Relaxed structures from a DFT study of Zn on Ir's site at the intrinsic stacking fault on (111) in Ir (Fm-3m)

They can include metastable forms and reference structures, such as a clean host or a free molecule. Learned potentials proposed many of the starting structures, and made any amorphous part.

A guest at one site (Ir131Zn), relaxed in r2SCAN:
132
Lattice="8.1569 -4.7094 0 0 9.4187 0 0 0 24.4309" pbc="T T T"
Ir 5.437 -3.139 2.216
Ir 1.359 -0.785 2.216
Ir 4.08 -0.786 2.217
Ir 6.796 -0.785 2.216
Ir 0 1.57 2.216
Ir 2.719 1.57 2.216
Ir 5.439 1.571 2.216
Ir 1.359 3.927 2.217
Ir 4.08 3.925 2.216
Ir 6.795 3.923 2.217
Ir 0.001 6.278 2.216
Ir 2.718 6.278 2.216
Ir 6.798 -3.926 4.434
Ir 2.72 -1.569 4.434
Ir 5.442 -1.572 4.445
Ir 1.359 0.785 4.441
Ir 4.078 0.784 4.434
Ir 6.797 0.785 4.435
Ir 0.001 3.14 4.434
Ir 2.718 3.14 4.434
Ir 5.434 3.137 4.445
Ir 1.359 5.499 4.445
Ir 4.078 5.494 4.435
Ir -0.001 7.85 4.434
Ir 6.791 -2.351 6.655
Ir 0.001 0.001 6.663
Ir 2.718 0.001 6.663
Ir 5.436 0.003 6.662
Ir 8.155 -0.003 6.662
Ir 1.359 2.354 6.663
Ir 4.085 2.358 6.655
Ir 6.801 2.355 6.662
Ir 2.721 4.706 6.662
Ir 5.44 4.712 6.662
Ir 1.359 7.057 6.655
Ir 4.075 7.064 6.662
Ir 5.441 -3.136 8.879
Ir 1.359 -0.785 8.877
Ir 4.066 -0.778 8.883
Ir 6.796 -0.789 8.879
Ir 0 1.57 8.877
Ir 2.719 1.57 8.877
Ir 5.435 1.573 8.879
Ir 1.359 3.91 8.883
Ir 4.08 3.921 8.879
Ir 6.81 3.932 8.883
Ir 0.004 6.28 8.879
Ir 2.715 6.28 8.879
Ir 2.727 -1.568 11.09
Ir 5.438 -1.57 11.09
Zn 1.359 0.785 11.104
Ir 4.081 0.777 11.09
Ir 6.797 0.785 11.088
Ir 0.005 3.146 11.09
Ir 2.714 3.146 11.09
Ir 5.438 3.14 11.09
Ir 8.149 3.141 11.09
Ir 1.359 5.494 11.09
Ir 4.078 5.494 11.088
Ir 6.795 5.486 11.09
Ir 5.441 -3.14 13.332
Ir 8.149 -3.135 13.322
Ir 4.071 -0.781 13.326
Ir 6.799 -0.787 13.332
Ir 2.726 1.574 13.322
Ir 5.435 1.569 13.332
Ir 1.359 3.916 13.326
Ir 4.076 3.922 13.332
Ir 6.805 3.929 13.326
Ir 0.001 6.282 13.332
Ir 2.718 6.282 13.332
Ir 1.359 8.625 13.322
Ir 2.72 -1.568 15.546
Ir 5.438 -1.57 15.546
Ir 1.359 0.785 15.521
Ir 4.078 0.783 15.546
Ir 6.797 0.785 15.545
Ir 0.002 3.14 15.546
Ir 2.717 3.14 15.546
Ir 5.438 3.139 15.546
Ir 8.156 3.141 15.546
Ir 1.359 5.494 15.546
Ir 4.078 5.494 15.545
Ir 6.798 5.493 15.546
Ir 4.078 -2.354 17.759
Ir 6.797 -2.355 17.763
Ir 0.002 0.001 17.758
Ir 2.717 0.001 17.758
Ir 5.437 0 17.759
Ir 1.359 2.352 17.758
Ir 4.078 2.355 17.763
Ir 6.798 2.356 17.759
Ir 0 4.708 17.759
Ir 2.718 4.708 17.759
Ir 5.439 4.71 17.759
Ir 1.359 7.064 17.763
Ir 5.438 -3.139 19.984
Ir 1.359 -0.784 19.986
Ir 4.078 -0.785 19.984
Ir 6.797 -0.785 19.984
Ir 0.001 1.569 19.986
Ir 2.718 1.569 19.986
Ir 5.438 1.57 19.984
Ir 1.359 3.924 19.984
Ir 4.079 3.925 19.984
Ir 6.798 3.925 19.984
Ir 0 6.279 19.984
Ir 2.719 6.279 19.984
Ir 6.797 -3.925 22.205
Ir 2.719 -1.57 22.205
Ir 5.437 -1.569 22.206
Ir 1.359 0.785 22.206
Ir 4.079 0.785 22.205
Ir 6.797 0.785 22.204
Ir 0 3.14 22.205
Ir 2.719 3.14 22.205
Ir 5.439 3.14 22.206
Ir 1.359 5.493 22.206
Ir 4.078 5.494 22.204
Ir 0 7.849 22.205
Ir 4.079 -2.355 24.427
Ir 6.797 -2.355 24.427
Ir 0.001 0.001 24.424
Ir 2.718 0.001 24.424
Ir 5.438 0 24.427
Ir 1.359 2.353 24.424
Ir 4.079 2.355 24.427
Ir 6.797 2.355 24.427
Ir 0 4.709 24.427
Ir 2.719 4.709 24.427
Ir 5.438 4.709 24.427
Ir 1.359 7.064 24.427

A guest at one site (Ir131Zn), relaxed in r2SCAN:
132
Lattice="8.1569 -4.7094 0 0 9.4187 0 0 0 24.4309" pbc="T T T"
Ir 5.438 -3.14 2.216
Ir 8.156 -3.141 2.212
Ir 4.08 -0.785 2.212
Ir 6.802 -0.787 2.225
Ir 2.719 1.57 2.219
Ir 5.439 1.569 2.212
Ir 1.36 3.926 2.212
Ir 4.078 3.926 2.212
Ir 6.793 3.922 2.225
Ir 0 6.279 2.216
Ir 2.719 6.284 2.225
Ir 1.358 8.634 2.212
Ir 6.8 -3.921 4.438
Ir 5.434 -1.569 4.438
Ir 8.154 -1.568 4.431
Ir 1.361 0.786 4.435
Ir 4.077 0.786 4.435
Ir 6.794 0.788 4.438
Ir 2.719 3.138 4.435
Ir 5.44 3.141 4.431
Ir 1.358 5.49 4.438
Ir 4.08 5.49 4.438
Ir 0.004 7.85 4.438
Ir 2.719 7.846 4.431
Ir 6.797 -2.351 6.662
Ir 0.009 0.005 6.67
Ir 2.719 -0.007 6.65
Ir 5.429 0.005 6.67
Ir 8.154 -0.001 6.662
Ir 1.353 2.358 6.65
Ir 4.085 2.358 6.65
Ir 6.798 2.358 6.662
Ir 2.719 4.699 6.67
Ir 5.441 4.708 6.662
Ir 1.362 7.062 6.662
Ir 4.076 7.062 6.662
Ir 5.438 -3.14 8.873
Ir 1.364 -0.779 8.877
Ir 4.074 -0.779 8.877
Ir 6.797 -0.785 8.878
Ir 0.007 1.571 8.877
Zn 2.719 1.57 8.864
Ir 5.43 1.571 8.877
Ir 1.362 3.917 8.877
Ir 4.076 3.917 8.877
Ir 6.798 3.925 8.878
Ir 0 6.279 8.873
Ir 2.719 6.279 8.878
Ir 6.799 -3.926 11.088
Ir 2.719 -1.561 11.079
Ir 5.439 -1.568 11.088
Ir 1.362 0.786 11.089
Ir 4.076 0.786 11.089
Ir 6.796 0.783 11.088
Ir 0.008 3.135 11.079
Ir 2.719 3.137 11.089
Ir 5.43 3.135 11.079
Ir 1.362 5.494 11.088
Ir 4.076 5.494 11.088
Ir -0.001 7.851 11.088
Ir 5.438 -3.14 13.333
Ir 8.155 -3.139 13.332
Ir 4.079 -0.786 13.332
Ir 6.796 -0.784 13.335
Ir 2.719 1.57 13.311
Ir 5.439 1.57 13.332
Ir 1.358 3.926 13.332
Ir 4.08 3.926 13.332
Ir 6.799 3.925 13.335
Ir 0 6.279 13.333
Ir 2.719 6.278 13.335
Ir 1.359 8.632 13.332
Ir 6.798 -3.923 15.545
Ir 2.719 -1.57 15.549
Ir 5.437 -1.57 15.545
Ir 1.361 0.786 15.545
Ir 4.077 0.786 15.545
Ir 6.797 0.786 15.545
Ir 0 3.14 15.549
Ir 2.719 3.138 15.545
Ir 5.438 3.14 15.549
Ir 1.359 5.493 15.545
Ir 4.079 5.493 15.545
Ir 0.001 7.849 15.545
Ir 4.078 -2.353 17.761
Ir 6.799 -2.355 17.761
Ir 0 0 17.76
Ir 2.719 0.001 17.762
Ir 5.438 0 17.76
Ir 1.361 2.354 17.762
Ir 4.077 2.354 17.762
Ir 6.796 2.355 17.761
Ir 0.001 4.708 17.761
Ir 2.719 4.709 17.76
Ir 5.437 4.708 17.761
Ir 1.36 7.066 17.761
Ir 5.438 -3.14 19.984
Ir 8.156 -3.139 19.985
Ir 4.078 -0.786 19.985
Ir 6.796 -0.784 19.987
Ir 2.719 1.57 19.988
Ir 5.439 1.57 19.985
Ir 1.359 3.925 19.985
Ir 4.079 3.925 19.985
Ir 6.799 3.925 19.987
Ir 0 6.279 19.984
Ir 2.719 6.278 19.987
Ir 1.359 8.633 19.985
Ir 6.798 -3.924 22.207
Ir 2.719 -1.57 22.207
Ir 5.438 -1.569 22.207
Ir 1.36 0.785 22.203
Ir 4.078 0.785 22.203
Ir 6.797 0.785 22.207
Ir 0 3.14 22.207
Ir 2.719 3.139 22.203
Ir 5.438 3.14 22.207
Ir 1.36 5.494 22.207
Ir 4.078 5.494 22.207
Ir 0 7.849 22.207
Ir 4.078 -2.355 24.427
Ir 6.797 -2.354 24.427
Ir 0 0 24.427
Ir 2.719 0 24.427
Ir 5.438 0 24.427
Ir 1.36 2.354 24.427
Ir 4.078 2.354 24.427
Ir 6.798 2.355 24.427
Ir -0.001 4.709 24.427
Ir 2.719 4.71 24.427
Ir 5.439 4.709 24.427
Ir 1.36 7.063 24.427

A guest at one site (Ir131Zn), relaxed in r2SCAN:
132
Lattice="8.1569 -4.7094 0 0 9.4187 0 0 0 24.4309" pbc="T T T"
Ir 4.082 -2.357 0.004
Ir 0 0 -0.001
Ir 4.075 2.352 0.004
Ir 0 4.714 0.004
Ir 5.436 -3.139 2.211
Ir 1.358 -0.784 2.215
Ir 4.076 -0.781 2.218
Ir 6.795 -0.789 2.218
Ir 0 1.568 2.215
Ir 2.721 1.571 2.211
Ir 5.443 1.57 2.218
Ir 1.362 3.92 2.218
Ir 4.081 3.929 2.218
Ir 6.799 3.925 2.215
Ir 0 6.277 2.211
Ir 2.714 6.279 2.218
Ir 6.795 -3.923 4.428
Ir 2.711 -1.565 4.444
Ir 5.435 -1.572 4.437
Ir 1.362 0.786 4.428
Ir 4.078 0.789 4.437
Ir 6.801 0.783 4.437
Ir 0 3.13 4.444
Ir 2.722 3.137 4.437
Ir 5.446 3.144 4.444
Ir 1.356 5.493 4.437
Ir 4.079 5.498 4.437
Ir 0 7.846 4.428
Ir 4.078 -2.354 6.659
Ir 6.798 -2.357 6.659
Zn 0 0 6.652
Ir 2.717 0 6.659
Ir 5.438 0 6.659
Ir 1.359 2.353 6.659
Ir 4.079 2.355 6.659
Ir 6.799 2.356 6.659
Ir 0 4.708 6.659
Ir 2.719 4.709 6.659
Ir 5.44 4.71 6.659
Ir 1.358 7.066 6.659
Ir 5.446 -3.144 8.863
Ir 1.357 -0.784 8.88
Ir 4.077 -0.789 8.872
Ir 6.802 -0.784 8.872
Ir 0 1.567 8.88
Ir 2.711 1.565 8.863
Ir 5.435 1.573 8.872
Ir 1.355 3.926 8.872
Ir 4.08 3.92 8.872
Ir 6.8 3.926 8.88
Ir 0 6.288 8.863
Ir 2.722 6.282 8.872
Ir 6.796 -3.923 11.092
Ir 2.719 -1.57 11.093
Ir 5.442 -1.57 11.084
Ir 1.361 0.786 11.092
Ir 4.076 0.782 11.084
Ir 6.796 0.788 11.084
Ir 0 3.139 11.093
Ir 2.715 3.139 11.084
Ir 5.438 3.14 11.093
Ir 1.361 5.497 11.084
Ir 4.08 5.491 11.084
Ir 0 7.847 11.092
Ir 5.436 -3.138 13.336
Ir 1.362 -0.786 13.334
Ir 4.076 -0.785 13.33
Ir 6.799 -0.787 13.33
Ir 0 1.572 13.334
Ir 2.721 1.571 13.336
Ir 5.439 1.572 13.33
Ir 1.358 3.922 13.33
Ir 4.081 3.924 13.33
Ir 6.795 3.923 13.334
Ir 0 6.277 13.336
Ir 2.718 6.282 13.33
Ir 6.798 -3.925 15.547
Ir 2.72 -1.57 15.549
Ir 5.439 -1.57 15.545
Ir 1.359 0.785 15.547
Ir 4.078 0.784 15.545
Ir 6.796 0.786 15.545
Ir 0 3.141 15.549
Ir 2.718 3.14 15.545
Ir 5.437 3.139 15.549
Ir 1.36 5.495 15.545
Ir 4.079 5.493 15.545
Ir 0 7.849 15.547
Ir 4.078 -2.354 17.764
Ir 6.797 -2.355 17.762
Ir 0 0 17.762
Ir 2.719 0 17.762
Ir 5.438 0 17.761
Ir 1.36 2.354 17.762
Ir 4.079 2.355 17.764
Ir 6.798 2.355 17.762
Ir 0 4.709 17.764
Ir 2.719 4.709 17.761
Ir 5.438 4.71 17.762
Ir 1.359 7.064 17.762
Ir 5.438 -3.14 19.988
Ir 1.359 -0.785 19.983
Ir 4.079 -0.785 19.987
Ir 6.797 -0.785 19.987
Ir 0 1.569 19.983
Ir 2.719 1.57 19.988
Ir 5.438 1.569 19.987
Ir 1.36 3.925 19.987
Ir 4.078 3.924 19.987
Ir 6.798 3.925 19.983
Ir 0 6.279 19.988
Ir 2.719 6.279 19.987
Ir 6.798 -3.925 22.207
Ir 2.719 -1.57 22.207
Ir 5.437 -1.569 22.207
Ir 1.359 0.784 22.207
Ir 4.079 0.786 22.207
Ir 6.798 0.784 22.207
Ir 0 3.139 22.207
Ir 2.72 3.14 22.207
Ir 5.438 3.14 22.207
Ir 1.359 5.493 22.207
Ir 4.078 5.495 22.207
Ir 0 7.85 22.207
Ir 6.798 -2.354 24.423
Ir 2.719 -0.001 24.423
Ir 5.438 0 24.426
Ir 1.359 2.355 24.423
Ir 6.797 2.355 24.423
Ir 2.719 4.709 24.426
Ir 5.438 4.709 24.423
Ir 1.36 7.064 24.423

A guest at one site (Ir131Zn), relaxed in r2SCAN:
132
Lattice="8.1569 -4.7094 0 0 9.4187 0 0 0 24.4309" pbc="T T T"
Ir 0.009 0.005 0.005
Ir 5.429 0.005 0.005
Ir 2.719 4.699 0.005
Ir 5.438 -3.14 2.215
Ir 1.361 -0.782 2.215
Ir 4.077 -0.782 2.215
Ir 6.798 -0.785 2.215
Ir 0.003 1.57 2.215
Zn 2.719 1.57 2.216
Ir 5.435 1.57 2.215
Ir 1.361 3.922 2.215
Ir 4.077 3.922 2.215
Ir 6.797 3.924 2.215
Ir 0 6.279 2.215
Ir 2.719 6.279 2.215
Ir 2.719 -1.559 4.425
Ir 5.441 -1.568 4.433
Ir 1.357 0.783 4.442
Ir 4.081 0.783 4.442
Ir 6.798 0.781 4.433
Ir 0.009 3.134 4.425
Ir 2.719 3.142 4.442
Ir 5.429 3.134 4.425
Ir 8.153 3.141 4.433
Ir 1.363 5.496 4.433
Ir 4.075 5.496 4.433
Ir 6.797 5.49 4.433
Ir 6.801 -2.359 6.656
Ir 4.081 -2.35 6.656
Ir 2.719 0.001 6.658
Ir 5.44 -0.001 6.664
Ir 1.36 2.354 6.658
Ir 4.078 2.354 6.658
Ir 6.794 2.35 6.656
Ir 0.005 4.709 6.656
Ir 2.719 4.712 6.664
Ir 5.433 4.709 6.656
Ir 8.155 4.708 6.664
Ir 1.357 7.069 6.656
Ir 5.438 -3.14 8.873
Ir 1.36 -0.785 8.877
Ir 4.078 -0.785 8.877
Ir 6.794 -0.783 8.865
Ir 0 1.571 8.877
Ir 2.719 1.57 8.869
Ir 5.438 1.571 8.877
Ir 1.359 3.924 8.877
Ir 4.079 3.924 8.877
Ir 6.801 3.926 8.865
Ir 0 6.279 8.873
Ir 2.719 6.275 8.865
Ir 6.797 -3.925 11.087
Ir 2.719 -1.569 11.086
Ir 5.439 -1.57 11.087
Ir 1.36 0.785 11.087
Ir 4.078 0.785 11.087
Ir 6.798 0.785 11.087
Ir 0 3.139 11.086
Ir 2.719 3.139 11.087
Ir 5.438 3.139 11.086
Ir 1.359 5.495 11.087
Ir 4.079 5.495 11.087
Ir -0.001 7.848 11.087
Ir 5.438 -3.14 13.33
Ir 1.359 -0.785 13.334
Ir 4.079 -0.785 13.334
Ir 6.797 -0.784 13.335
Ir -0.001 1.569 13.334
Ir 2.719 1.57 13.333
Ir 5.439 1.569 13.334
Ir 1.36 3.925 13.334
Ir 4.078 3.925 13.334
Ir 6.798 3.925 13.335
Ir 0 6.279 13.33
Ir 2.719 6.278 13.335
Ir 2.719 -1.571 15.548
Ir 5.439 -1.57 15.549
Ir 1.361 0.786 15.544
Ir 4.077 0.786 15.544
Ir 6.798 0.784 15.549
Ir -0.001 3.14 15.548
Ir 2.719 3.138 15.544
Ir 5.439 3.14 15.548
Ir 8.156 3.139 15.549
Ir 1.36 5.495 15.549
Ir 4.078 5.495 15.549
Ir 6.797 5.494 15.549
Ir 4.078 -2.355 17.763
Ir 6.797 -2.354 17.763
Ir 0 0 17.764
Ir 2.719 0 17.762
Ir 5.438 0 17.764
Ir 1.36 2.355 17.762
Ir 4.078 2.355 17.762
Ir 6.797 2.355 17.763
Ir -0.001 4.709 17.763
Ir 2.719 4.709 17.764
Ir 5.438 4.709 17.763
Ir 1.36 7.064 17.763
Ir 5.438 -3.14 19.986
Ir 1.359 -0.785 19.983
Ir 4.079 -0.785 19.983
Ir 6.801 -0.787 19.996
Ir 0 1.569 19.983
Ir 2.719 1.57 19.991
Ir 5.438 1.569 19.983
Ir 1.36 3.925 19.983
Ir 4.078 3.925 19.983
Ir 6.794 3.922 19.996
Ir 0 6.279 19.986
Ir 2.719 6.283 19.996
Ir 6.801 -3.92 22.209
Ir 5.433 -1.569 22.209
Ir 8.154 -1.568 22.201
Ir 1.361 0.786 22.207
Ir 4.077 0.786 22.207
Ir 6.794 0.789 22.209
Ir 2.719 3.138 22.207
Ir 5.44 3.141 22.201
Ir 1.358 5.489 22.209
Ir 4.08 5.489 22.209
Ir 0.005 7.85 22.209
Ir 2.719 7.846 22.201
Ir 6.798 -2.351 24.428
Ir 2.719 -0.002 24.42
Ir 8.154 -0.002 24.428
Ir 1.357 2.356 24.42
Ir 4.081 2.356 24.42
Ir 6.797 2.359 24.428
Ir 5.441 4.707 24.428
Ir 1.363 7.062 24.428
Ir 4.075 7.062 24.428

A guest at one site (Ir131Zn), relaxed in r2SCAN:
132
Lattice="8.1569 -4.7094 0 0 9.4187 0 0 0 24.4309" pbc="T T T"
Ir 5.447 -3.145 2.205
Ir 1.361 -0.786 2.222
Ir 4.078 -0.789 2.213
Ir 6.802 -0.783 2.213
Ir 0 1.571 2.222
Ir 2.71 1.565 2.205
Ir 5.434 1.573 2.213
Ir 1.355 3.926 2.213
Ir 4.079 3.92 2.213
Ir 6.796 3.924 2.222
Ir 0 6.289 2.205
Ir 2.723 6.282 2.213
Ir 6.798 -3.925 4.434
Ir 2.722 -1.572 4.44
Ir 5.443 -1.571 4.432
Ir 1.358 0.784 4.434
Ir 4.075 0.781 4.432
Ir 6.795 0.79 4.432
Ir 0 3.143 4.44
Ir 2.714 3.139 4.432
Ir 5.435 3.138 4.44
Ir 1.361 5.499 4.432
Ir 4.082 5.49 4.432
Ir 0 7.85 4.434
Ir 4.074 -2.352 6.649
Ir 4.083 2.357 6.649
Ir 0 4.704 6.649
Ir 6.797 -2.355 6.662
Ir 0 0 6.654
Ir 2.719 0.001 6.662
Ir 5.438 0 6.658
Ir 1.36 2.355 6.662
Ir 6.798 2.354 6.662
Ir 2.719 4.709 6.658
Ir 5.438 4.71 6.662
Ir 1.359 7.063 6.662
Ir 5.437 -3.139 8.872
Ir 1.359 -0.785 8.873
Ir 4.079 -0.786 8.873
Ir 6.798 -0.784 8.873
Ir 0 1.569 8.873
Ir 2.72 1.57 8.872
Ir 5.437 1.57 8.873
Ir 1.359 3.925 8.873
Ir 4.078 3.924 8.873
Ir 6.798 3.925 8.873
Ir 0 6.278 8.872
Ir 2.72 6.279 8.873
Ir 6.798 -3.925 11.09
Ir 2.718 -1.569 11.086
Ir 5.438 -1.57 11.086
Ir 1.359 0.785 11.09
Ir 4.078 0.785 11.086
Ir 6.797 0.785 11.086
Ir 0 3.139 11.086
Ir 2.719 3.14 11.086
Ir 5.439 3.14 11.086
Ir 1.36 5.494 11.086
Ir 4.078 5.494 11.086
Ir 0 7.849 11.09
Ir 5.439 -3.14 13.335
Ir 1.359 -0.785 13.332
Ir 4.078 -0.785 13.335
Ir 6.797 -0.785 13.335
Ir 0 1.569 13.332
Ir 2.718 1.569 13.335
Ir 5.438 1.57 13.335
Ir 1.36 3.924 13.335
Ir 4.078 3.925 13.335
Ir 6.798 3.925 13.332
Ir 0 6.28 13.335
Ir 2.719 6.279 13.335
Ir 6.798 -3.925 15.548
Ir 2.72 -1.57 15.549
Ir 5.437 -1.57 15.548
Ir 1.359 0.785 15.548
Ir 4.079 0.786 15.548
Ir 6.798 0.784 15.548
Ir 0 3.141 15.549
Ir 2.72 3.14 15.548
Ir 5.437 3.139 15.549
Ir 1.359 5.493 15.548
Ir 4.078 5.495 15.548
Ir 0 7.85 15.548
Ir 4.083 -2.357 17.772
Ir 6.798 -2.354 17.759
Ir 0 0 17.767
Ir 2.719 -0.001 17.759
Ir 5.438 0 17.763
Ir 1.359 2.355 17.759
Ir 4.074 2.352 17.772
Ir 6.797 2.355 17.759
Ir 0 4.715 17.772
Ir 2.719 4.709 17.763
Ir 5.438 4.709 17.759
Ir 1.36 7.064 17.759
Ir 5.435 -3.138 19.982
Ir 1.358 -0.784 19.987
Ir 4.075 -0.781 19.989
Ir 6.795 -0.79 19.989
Ir 0 1.569 19.987
Ir 2.722 1.572 19.982
Ir 5.443 1.571 19.989
Ir 1.361 3.92 19.989
Ir 4.082 3.929 19.989
Ir 6.798 3.925 19.987
Ir 0 6.275 19.982
Ir 2.714 6.28 19.989
Ir 6.796 -3.924 22.199
Ir 2.71 -1.565 22.216
Ir 5.434 -1.573 22.208
Ir 1.361 0.786 22.199
Ir 4.078 0.789 22.208
Ir 6.802 0.783 22.208
Ir 0 3.129 22.216
Ir 2.723 3.137 22.208
Ir 5.447 3.145 22.216
Ir 1.355 5.493 22.208
Ir 4.079 5.499 22.208
Ir 0 7.848 22.199
Ir 4.078 -2.355 24.426
Ir 6.799 -2.357 24.426
Zn 0 0 24.426
Ir 2.716 0 24.426
Ir 5.438 0 24.426
Ir 1.358 2.352 24.426
Ir 4.078 2.355 24.426
Ir 6.799 2.357 24.426
Ir 0 4.709 24.426
Ir 2.719 4.709 24.426
Ir 5.441 4.709 24.426
Ir 1.358 7.066 24.426
